Relaxed structures from a DFT study of Si on Sc's site in ScAl7N8 (Cm)

They can include metastable forms and reference structures, such as a clean host or a free molecule. Learned potentials proposed many of the starting structures, and made any amorphous part.

A periodic cell (Al28N32Sc3Si, charge +1), relaxed in r2SCAN:
64
Lattice="-5.0116 6.3218 5.4805 5.0116 6.3218 -5.4805 -5.0257 6.3218 -5.484" pbc="T T T"
Al 0.033 11.093 -8.241
N -0.622 9.528 -7.459
Al -2.509 9.499 -7.339
Al -2.455 12.643 -7.304
N -0.533 12.642 -7.29
Al -2.508 15.788 -7.339
Si -4.971 6.322 -5.471
Al 0.014 6.321 -5.468
N 1.928 6.322 -5.468
Al -4.973 9.45 -5.488
N -3.03 9.487 -5.474
Sc -0.027 9.498 -5.486
N 2.069 9.46 -5.475
N -2.974 12.643 -5.482
Al -4.973 15.837 -5.486
N -3.03 15.799 -5.475
N -5.529 7.776 -4.63
Al 2.551 7.875 -4.568
N -5.53 17.512 -4.63
N -0.634 7.8 -4.521
Al -2.51 7.893 -4.544
N -5.595 10.913 -4.497
Al -2.474 11.087 -4.526
Al -2.475 14.199 -4.527
N -5.595 14.373 -4.496
N -0.583 11.173 -4.435
Al 0.027 4.764 -2.756
N 1.952 4.762 -2.756
Al -4.979 7.87 -2.76
Al 0.028 7.879 -2.756
N 1.952 7.881 -2.755
N -3.082 4.733 -2.733
N -3.082 7.911 -2.732
Al -4.983 11.034 -2.731
N -3.06 11.067 -2.704
Al 0.045 11.079 -2.68
N -3.061 14.219 -2.705
Al -4.984 14.253 -2.731
N -5.632 9.437 -1.98
N -0.612 6.322 -1.94
Al -2.44 3.165 -1.827
N -0.521 3.167 -1.83
Al -2.498 6.322 -1.841
Al -2.438 9.478 -1.825
N -0.52 9.476 -1.828
Al -7.492 12.643 -1.837
N -5.579 12.643 -1.825
Al -2.497 12.643 -1.79
N -0.532 12.643 -1.661
Al -4.971 6.321 0.049
N -3.008 6.321 0.024
Sc -0.029 6.321 0.014
Sc -5.039 9.466 -0.005
N -2.944 9.505 0.007
N -8.199 12.644 -0.005
Al -7.523 11.072 0.935
Al -2.462 11.09 0.912
Al -2.458 4.709 0.95
N -5.595 7.79 1.044
Al -2.459 7.933 0.951
N -5.646 11.164 0.959
N -3.069 4.749 2.766
Al -4.967 7.886 2.799
N -3.07 7.893 2.767

A periodic cell (Al28N32Sc3Si, charge -1), relaxed in r2SCAN:
64
Lattice="-5.0116 6.3218 5.4805 5.0116 6.3218 -5.4805 -5.0257 6.3218 -5.484" pbc="T T T"
Al 0.018 11.135 -8.302
N -0.609 9.542 -7.508
Al -2.491 9.508 -7.366
Al -2.447 12.655 -7.293
N -0.528 12.644 -7.235
N 1.897 6.332 -5.478
N -2.93 9.525 -5.485
Sc -0.076 9.515 -5.516
N 2.018 9.455 -5.48
N -2.963 12.656 -5.468
N -3.022 15.796 -5.461
Al -4.979 15.898 -5.478
N -5.499 17.56 -4.658
Al -2.496 7.898 -4.57
N -0.615 7.808 -4.521
Al 2.505 7.875 -4.536
N -5.577 10.844 -4.538
Al -2.459 11.099 -4.527
Al -2.444 14.207 -4.504
N -5.571 14.362 -4.54
N -5.664 7.776 -4.447
N -0.568 11.176 -4.437
Al 0.022 4.803 -2.781
N 1.96 4.787 -2.769
Al -5.002 11.004 -2.764
Al -4.988 14.26 -2.767
N -3.104 4.757 -2.736
Al -5.005 7.876 -2.714
N -3.092 7.922 -2.74
Al 0.016 7.895 -2.746
N 1.918 7.896 -2.715
N -3.097 11.053 -2.728
Al 0.036 11.064 -2.684
N -3.079 14.227 -2.705
N -0.593 3.287 -1.892
Al -2.506 6.327 -1.853
N -0.624 6.346 -1.947
N -5.634 9.45 -1.917
N -5.567 12.643 -1.86
Al -2.467 3.192 -1.835
Al -7.521 9.475 -1.832
Al -2.442 9.493 -1.835
N -0.529 9.468 -1.834
N -0.644 12.529 -1.751
Al -2.528 12.625 -1.804
Al -7.478 12.662 -1.844
Si 0.154 0.406 -0.209
Al 0.102 2.926 -0.113
N -2.989 6.319 0.02
Sc -0.023 6.28 0.005
N -2.922 9.52 -0.001
N -8.101 12.626 -0.006
Al -5.01 12.647 -0.008
Al -4.956 6.34 0.097
Sc -5.019 9.468 0.056
Al -2.438 4.68 0.934
Al -2.43 7.94 0.925
Al -7.535 11.078 0.937
Al -2.386 11.133 0.885
N -5.648 11.184 0.947
N -5.563 7.8 1.117
N -3.008 7.907 2.718
N -3.062 4.75 2.761
Al -4.924 7.898 3.009

A periodic cell (Al56N64Sc7Si, charge +1), relaxed in r2SCAN:
128
Lattice="-10.0372 -6.3218 -0.0035 10.0372 -6.3218 0.0035 0.0141 -6.3218 10.9645" pbc="T T T"
Sc -5.019 -9.479 0.006
N -2.931 -9.508 0.009
Al 0.04 -9.526 0.002
N 1.976 -9.494 0.013
Si -9.987 -6.322 0.002
N -8.203 -6.323 0.001
Al -4.97 -6.321 0.028
N -3.018 -6.321 0.019
Sc -0.024 -6.322 0.012
N 2.046 -6.322 0
Al 5.011 -6.322 0.028
N 6.943 -6.322 0.02
Sc -5.019 -3.165 0.006
N 1.976 -3.15 0.013
N -2.931 -3.136 0.009
Al 0.04 -3.119 0.002
N -0.509 -11.197 0.857
Al -2.467 -11.096 0.92
Al 2.516 -11.076 0.946
Al -7.521 -7.891 0.943
Al -2.456 -7.933 0.947
Al 2.535 -7.892 0.947
Al 7.57 -7.87 0.924
Al 2.535 -4.752 0.947
Al -2.456 -4.71 0.947
N -0.509 -1.447 0.857
N -0.573 -8.047 0.979
N -5.641 -7.791 0.972
N 4.416 -7.817 0.988
N -5.642 -4.852 0.971
N 4.416 -4.827 0.988
N -0.573 -4.597 0.979
N -3.066 -11.084 2.732
Al 0.036 -11.085 2.724
Al -10.001 -7.881 2.721
N -8.105 -7.912 2.748
Al -4.999 -7.88 2.738
N -3.085 -7.89 2.747
Al 0.037 -7.933 2.742
Al 5.049 -7.882 2.743
N 6.971 -7.882 2.736
Al -4.999 -4.764 2.738
N -3.085 -4.753 2.747
Al 5.049 -4.762 2.743
Al 0.037 -4.712 2.743
N 1.933 -11.054 2.751
N 1.938 -7.917 2.76
N 1.938 -4.726 2.76
N -0.627 -9.517 3.501
N -5.647 -6.322 3.541
N 4.396 -6.322 3.544
N -0.626 -3.127 3.501
Al 2.511 -12.644 3.645
Al -2.514 -9.489 3.627
Al 7.524 -9.476 3.63
Al 2.509 -6.322 3.644
Al -2.44 -12.644 3.656
N -0.524 -12.644 3.658
Al -7.46 -9.483 3.657
N -5.538 -9.482 3.656
Al 2.577 -9.483 3.661
N 4.499 -9.484 3.66
Al -2.444 -6.322 3.655
N -0.521 -6.322 3.662
N -2.951 -12.644 5.477
Al 0.042 -12.644 5.51
N 1.994 -12.644 5.498
Sc 5.018 -12.644 5.481
N -7.986 -9.481 5.479
Al -4.973 -9.48 5.508
N -3.01 -9.479 5.497
Sc -0.026 -9.467 5.472
N 2.051 -9.484 5.482
Al 5.064 -9.486 5.511
N 7.027 -9.486 5.499
N -2.943 -6.321 5.483
Al 0.046 -6.321 5.527
N 1.996 -6.322 5.505
Sc 5.01 -6.322 5.484
Sc -0.026 -3.176 5.472
Al -2.459 -14.206 6.428
Al 2.559 -14.241 6.428
Al -2.459 -11.081 6.428
Al 7.582 -11.085 6.442
Al -7.483 -11.044 6.426
Al 2.559 -11.046 6.428
Al -2.456 -7.88 6.439
Al 2.554 -7.921 6.43
N -0.571 -14.138 6.467
N -0.571 -11.149 6.466
N -5.597 -10.965 6.474
N 4.448 -10.967 6.477
N -5.589 -7.998 6.473
N 4.441 -8 6.477
N -0.569 -7.788 6.527
N -0.569 -4.854 6.528
N -3.079 -14.239 8.242
Al 0.041 -14.207 8.229
N 1.946 -14.211 8.238
N -8.087 -11.076 8.247
Al 0.041 -11.08 8.229
N 1.946 -11.076 8.238
Al 5.062 -11.052 8.239
Al -4.991 -11.044 8.237
N -3.078 -11.048 8.243
Al -4.975 -7.913 8.235
Al 5.046 -7.921 8.24
Al -9.984 -11.078 8.281
N 6.987 -11.067 8.259
N -3.05 -7.898 8.255
Al 0.053 -7.887 8.283
N 1.95 -7.889 8.25
N -0.612 -12.643 9.034
N -5.629 -9.476 9.037
N 4.408 -9.489 9.041
Al -2.429 -15.805 9.14
N -0.516 -15.805 9.146
Al 2.525 -15.797 9.124
Al -7.483 -12.644 9.138
Al -2.496 -12.644 9.117
Al 2.581 -12.644 9.138
N 4.495 -12.643 9.144
Al -2.429 -9.482 9.14
N -0.515 -9.482 9.146
Al 2.524 -9.491 9.124
N -5.566 -12.643 9.168
Al 7.539 -12.643 9.181
N -0.529 -6.322 9.299

A periodic cell (Al28N32Sc3Si, charge +1), relaxed in HSE06:
64
Lattice="-5.0116 6.3218 5.4805 5.0116 6.3218 -5.4805 -5.0257 6.3218 -5.484" pbc="T T T"
Al 0.028 11.089 -8.234
N -0.619 9.522 -7.447
Al -2.511 9.499 -7.343
Al -2.455 12.643 -7.31
N -0.531 12.645 -7.289
Al -2.513 15.788 -7.343
N -3.188 6.32 -5.477
Al 0.015 6.322 -5.466
N 1.927 6.321 -5.469
Al -4.971 9.447 -5.485
N -3.026 9.487 -5.475
Sc -0.024 9.498 -5.481
N 2.064 9.457 -5.471
N -2.974 12.644 -5.485
Al -4.971 15.838 -5.488
N -3.026 15.801 -5.474
N -5.519 7.769 -4.629
Al 2.557 7.87 -4.57
N -5.518 17.516 -4.629
N -0.632 7.806 -4.527
Al -2.511 7.895 -4.538
N -5.59 10.92 -4.502
Al -2.472 11.089 -4.527
Al -2.472 14.198 -4.527
N -5.589 14.367 -4.502
N -0.578 11.169 -4.442
Al 0.025 4.768 -2.758
N 1.951 4.761 -2.76
Al -4.983 7.878 -2.755
Al 0.025 7.874 -2.758
N 1.951 7.881 -2.76
N -3.086 4.729 -2.725
N -3.085 7.913 -2.727
Al -4.991 11.036 -2.731
N -3.066 11.069 -2.708
Al 0.04 11.071 -2.681
Al -4.99 14.249 -2.731
N -3.065 14.219 -2.708
N -5.633 9.442 -1.965
N -0.61 6.321 -1.929
Al -2.439 3.159 -1.823
N -0.521 3.174 -1.826
Al -2.498 6.321 -1.843
Al -2.441 9.484 -1.826
N -0.523 9.469 -1.828
Al -7.504 12.644 -1.836
N -5.59 12.643 -1.819
Al -2.504 12.643 -1.791
N -0.536 12.644 -1.677
N -3.002 6.322 0.025
Sc -0.021 6.322 0.014
Sc -5.034 9.468 -0.001
N -2.947 9.509 0.007
Si -9.984 12.643 -0.008
Al -4.967 6.322 0.05
Al -2.455 7.938 0.949
Al -7.521 11.07 0.945
Al -2.454 11.094 0.911
Al -2.456 4.706 0.951
N -5.589 7.796 1.04
N -5.643 11.159 0.953
N -3.073 4.749 2.763
Al -4.97 7.894 2.8
N -3.072 7.894 2.762

A periodic cell (Al28N32Sc3Si, net moment 1 μB), relaxed in HSE06:
64
Lattice="-5.0116 6.3218 5.4805 5.0116 6.3218 -5.4805 -5.0257 6.3218 -5.484" pbc="T T T"
Al 0.019 11.092 -8.235
N -0.63 9.534 -7.452
Al -2.518 9.499 -7.345
Al -2.461 12.644 -7.313
N -0.538 12.635 -7.296
Al -2.538 15.773 -7.35
N 1.956 6.339 -5.468
Al -4.97 9.456 -5.454
N -3.022 9.481 -5.475
Sc -0.023 9.47 -5.488
N 2.068 9.465 -5.462
N -2.968 12.649 -5.489
Al -4.992 15.836 -5.499
N -3.051 15.804 -5.479
Sc -5.041 12.635 -5.435
N -5.523 7.769 -4.632
Al 2.554 7.876 -4.563
N -5.522 17.517 -4.634
N -0.622 7.765 -4.548
Al -2.497 7.879 -4.547
Al -2.459 11.09 -4.541
N -0.566 11.159 -4.467
Al -2.452 14.214 -4.536
N -5.584 14.369 -4.504
N -5.572 10.922 -4.449
N 1.943 4.761 -2.763
Al -4.986 7.858 -2.765
Al 0.01 7.852 -2.773
N 1.924 7.866 -2.764
N -3.105 4.732 -2.71
Al 0.009 4.764 -2.738
N -3.082 7.909 -2.73
N -3.017 11.076 -2.734
Al 0.033 11.078 -2.698
N -3.059 14.23 -2.709
Al -4.992 14.268 -2.74
Al -4.961 11.028 -2.606
N -5.695 9.378 -2.019
N -0.613 6.32 -1.897
N -5.627 12.71 -1.856
Al -2.44 3.167 -1.814
N -0.525 3.172 -1.797
Al -2.499 6.321 -1.828
Al -2.437 9.493 -1.825
N -0.516 9.468 -1.85
Al -2.497 12.645 -1.795
Al -7.513 12.659 -1.844
N -0.53 12.647 -1.679
Sc -5.019 9.581 -0.08
N -3.001 6.318 0.034
N -2.891 9.489 0.009
Al -4.983 12.536 -0.041
Si -9.99 12.647 -0.008
N -8.212 12.641 -0.003
Al -4.969 6.337 0.051
Al -2.465 11.09 0.893
Al -2.44 4.707 0.969
N -5.581 7.814 1.027
Al -2.456 7.935 0.952
Al -7.547 11.067 0.955
N -5.705 11.168 1.03
N -3.085 4.754 2.768
Al -4.98 7.909 2.78
N -3.089 7.907 2.759

A periodic cell (Al28N32Sc3Si, charge -1), relaxed in HSE06:
64
Lattice="-5.0116 6.3218 5.4805 5.0116 6.3218 -5.4805 -5.0257 6.3218 -5.484" pbc="T T T"
Al 0.013 11.13 -8.301
N -0.606 9.538 -7.492
Al -2.491 9.507 -7.365
Al -2.447 12.653 -7.295
N -0.529 12.642 -7.235
Al 0.005 6.326 -5.486
N 1.902 6.329 -5.476
N -2.929 9.528 -5.483
Sc -0.069 9.515 -5.512
N 2.016 9.456 -5.48
N -2.97 12.656 -5.47
N -3.024 15.796 -5.461
Al -4.983 15.892 -5.476
N -5.499 17.544 -4.652
Al -2.491 7.902 -4.569
N -5.655 7.774 -4.453
N -0.61 7.815 -4.525
Al 2.509 7.875 -4.537
N -5.575 10.858 -4.54
Al -2.459 11.101 -4.525
Al -2.444 14.206 -4.505
N -5.569 14.35 -4.54
N -0.564 11.171 -4.441
Al 0.017 4.808 -2.783
N 1.957 4.785 -2.769
Al -5.004 11.002 -2.764
Al -4.991 14.26 -2.764
N -3.108 4.758 -2.736
Al -5.007 7.875 -2.713
N -3.092 7.921 -2.743
Al 0.016 7.893 -2.747
N 1.92 7.895 -2.717
N -3.096 11.052 -2.727
Al 0.034 11.063 -2.683
N -3.079 14.227 -2.707
N -0.595 3.292 -1.895
Al -2.507 6.329 -1.853
N -0.622 6.348 -1.938
N -5.632 9.45 -1.911
N -5.567 12.642 -1.855
Al -2.469 3.194 -1.837
Al -7.521 9.474 -1.833
Al -2.444 9.491 -1.834
N -0.53 9.466 -1.834
Al -2.528 12.625 -1.804
Al -7.476 12.664 -1.846
N -0.64 12.532 -1.748
Si 0.156 0.403 -0.21
Al 0.102 2.934 -0.116
N -2.989 6.317 0.019
Sc -0.022 6.281 0.005
N -2.933 9.519 -0.003
N -8.108 12.632 -0.006
Al -4.958 6.342 0.098
Sc -5.021 9.47 0.053
Al -2.436 4.68 0.936
Al -2.431 7.941 0.923
Al -7.54 11.08 0.936
Al -2.381 11.128 0.888
N -5.649 11.181 0.94
N -5.562 7.809 1.106
N -3.008 7.907 2.716
N -3.062 4.75 2.763
Al -4.925 7.904 3.004

A periodic cell (Al28N32Sc3Si, charge +1), relaxed in DD-RSH-CAM:
64
Lattice="-5.0116 6.3218 5.4805 5.0116 6.3218 -5.4805 -5.0257 6.3218 -5.484" pbc="T T T"
Al 0.032 11.092 -8.238
N -0.62 9.527 -7.45
Al -2.509 9.499 -7.342
Al -2.453 12.643 -7.306
N -0.531 12.643 -7.29
Al -2.509 15.787 -7.342
Si -4.97 6.321 -5.478
N -3.19 6.321 -5.482
Al 0.011 6.321 -5.464
N 1.925 6.321 -5.468
Al -4.973 9.45 -5.487
N -3.028 9.488 -5.475
Sc -0.026 9.497 -5.483
N 2.064 9.457 -5.472
N -2.976 12.643 -5.482
Al -4.973 15.837 -5.487
N -3.028 15.799 -5.475
N -5.523 7.771 -4.631
Al 2.554 7.871 -4.57
N -5.523 17.515 -4.631
N -0.634 7.805 -4.525
Al -2.512 7.895 -4.541
N -5.591 10.92 -4.501
Al -2.471 11.09 -4.525
Al -2.471 14.197 -4.525
N -5.591 14.367 -4.501
N -0.58 11.168 -4.44
Al 0.024 4.769 -2.758
N 1.952 4.762 -2.758
Al -4.979 7.873 -2.758
Al 0.024 7.874 -2.758
N 1.951 7.881 -2.758
N -3.083 4.731 -2.729
N -3.083 7.912 -2.729
Al -4.989 11.031 -2.733
N -3.063 11.068 -2.705
Al 0.044 11.075 -2.682
N -3.063 14.219 -2.705
Al -4.989 14.255 -2.733
N -5.631 9.438 -1.97
N -0.611 6.321 -1.933
Al -2.438 3.162 -1.824
N -0.521 3.17 -1.829
Al -2.498 6.321 -1.842
Al -2.438 9.481 -1.824
N -0.521 9.473 -1.829
Al -7.498 12.643 -1.839
N -5.585 12.643 -1.822
Al -2.502 12.643 -1.789
N -0.531 12.643 -1.666
N -3.005 6.322 0.025
Sc -0.024 6.321 0.013
Sc -5.037 9.468 -0.003
N -2.948 9.507 0.008
Al -4.971 6.322 0.055
Al -2.455 4.706 0.95
Al -2.455 7.937 0.95
Al -7.523 11.07 0.94
Al -2.458 11.093 0.91
N -5.591 7.797 1.041
N -5.646 11.16 0.955
N -3.071 4.748 2.764
Al -4.967 7.89 2.799
N -3.071 7.895 2.764

A periodic cell (Al28N32Sc3Si, charge -1), relaxed in DD-RSH-CAM:
64
Lattice="-5.0116 6.3218 5.4805 5.0116 6.3218 -5.4805 -5.0257 6.3218 -5.484" pbc="T T T"
Al 0.014 11.127 -8.299
N -0.606 9.537 -7.489
Al -2.49 9.507 -7.365
Al -2.445 12.653 -7.295
N -0.529 12.642 -7.237
Al 0.005 6.327 -5.483
N 1.902 6.329 -5.475
N -2.926 9.529 -5.481
Sc -0.067 9.515 -5.509
N 2.02 9.455 -5.48
N -2.968 12.655 -5.47
N -3.024 15.797 -5.462
Al -4.983 15.89 -5.475
Al -2.491 7.902 -4.569
N -5.503 17.538 -4.648
N -5.652 7.774 -4.457
N -0.612 7.814 -4.525
Al 2.512 7.873 -4.537
N -5.576 10.862 -4.538
Al -2.456 11.102 -4.524
Al -2.443 14.205 -4.505
N -5.569 14.35 -4.538
N -0.563 11.172 -4.44
Al 0.014 4.81 -2.784
N 1.955 4.784 -2.767
Al -5.003 11.001 -2.764
Al -4.991 14.261 -2.765
N -3.108 4.759 -2.737
Al -5.008 7.873 -2.716
N -3.094 7.921 -2.744
Al 0.015 7.892 -2.748
N 1.919 7.894 -2.718
N -3.096 11.053 -2.726
Al 0.033 11.064 -2.682
N -3.079 14.226 -2.706
N -0.595 3.292 -1.896
Al -2.508 6.329 -1.854
N -0.623 6.349 -1.94
N -5.634 9.448 -1.915
N -5.569 12.642 -1.853
Al -2.467 3.195 -1.837
Al -7.521 9.474 -1.835
Al -2.442 9.49 -1.834
N -0.53 9.466 -1.835
Al -2.527 12.624 -1.803
Al -7.477 12.664 -1.847
N -0.638 12.535 -1.746
Si 0.155 0.401 -0.209
Al 0.102 2.937 -0.117
N -2.99 6.318 0.018
Sc -0.02 6.283 0.004
N -2.933 9.518 -0.004
N -8.112 12.633 -0.006
Al -4.96 6.342 0.099
Sc -5.021 9.47 0.05
Al -2.435 4.68 0.937
Al -2.429 7.942 0.923
Al -7.54 11.081 0.935
Al -2.382 11.127 0.888
N -5.65 11.182 0.94
N -5.564 7.809 1.103
N -3.007 7.908 2.715
N -3.064 4.75 2.763
Al -4.924 7.907 3.001

A periodic cell (Al28N32Sc3Si, net moment 1 μB), relaxed in DD-RSH-CAM:
64
Lattice="-5.0116 6.3218 5.4805 5.0116 6.3218 -5.4805 -5.0257 6.3218 -5.484" pbc="T T T"
Al 0.02 11.092 -8.236
N -0.63 9.536 -7.453
Al -2.535 15.771 -7.35
Al -2.517 9.5 -7.347
Al -2.459 12.644 -7.313
N -0.538 12.634 -7.296
N 1.955 6.339 -5.468
Al -4.97 9.455 -5.454
N -3.021 9.482 -5.476
Sc -0.024 9.47 -5.488
N 2.068 9.463 -5.462
N -2.965 12.648 -5.488
Al -4.99 15.837 -5.499
N -3.052 15.803 -5.479
Sc -5.039 12.635 -5.435
N -5.522 7.766 -4.634
Al 2.555 7.875 -4.564
N -5.522 17.519 -4.636
N -0.625 7.766 -4.547
Al -2.498 7.878 -4.546
N -5.573 10.921 -4.451
Al -2.457 11.091 -4.539
N -0.565 11.161 -4.464
Al -2.451 14.213 -4.536
N -5.587 14.372 -4.506
N 1.942 4.762 -2.763
Al 0.009 7.85 -2.774
Al -4.986 7.856 -2.766
N 1.924 7.865 -2.764
N -3.105 4.732 -2.71
Al 0.007 4.766 -2.738
N -3.082 7.908 -2.73
N -3.017 11.076 -2.734
Al 0.035 11.077 -2.696
N -3.06 14.229 -2.709
Al -4.995 14.272 -2.742
Al -4.965 11.027 -2.606
N -5.694 9.373 -2.02
N -0.614 6.32 -1.897
N -5.631 12.716 -1.859
Al -2.439 3.165 -1.813
N -0.526 3.172 -1.797
Al -2.499 6.321 -1.829
Al -2.434 9.493 -1.827
N -0.517 9.468 -1.849
Al -2.498 12.644 -1.794
Al -7.516 12.66 -1.846
N -0.529 12.647 -1.677
Sc -5.012 9.579 -0.08
N -3.001 6.319 0.034
N -2.894 9.492 0.008
Al -4.987 12.535 -0.042
Si -9.989 12.647 -0.008
N -8.215 12.641 -0.003
Al -4.97 6.338 0.054
Al -2.462 11.093 0.894
Al -2.438 4.705 0.969
N -5.583 7.817 1.027
Al -2.454 7.938 0.95
Al -7.546 11.065 0.956
N -5.705 11.166 1.033
N -3.084 4.752 2.768
Al -4.981 7.91 2.781
N -3.091 7.908 2.757
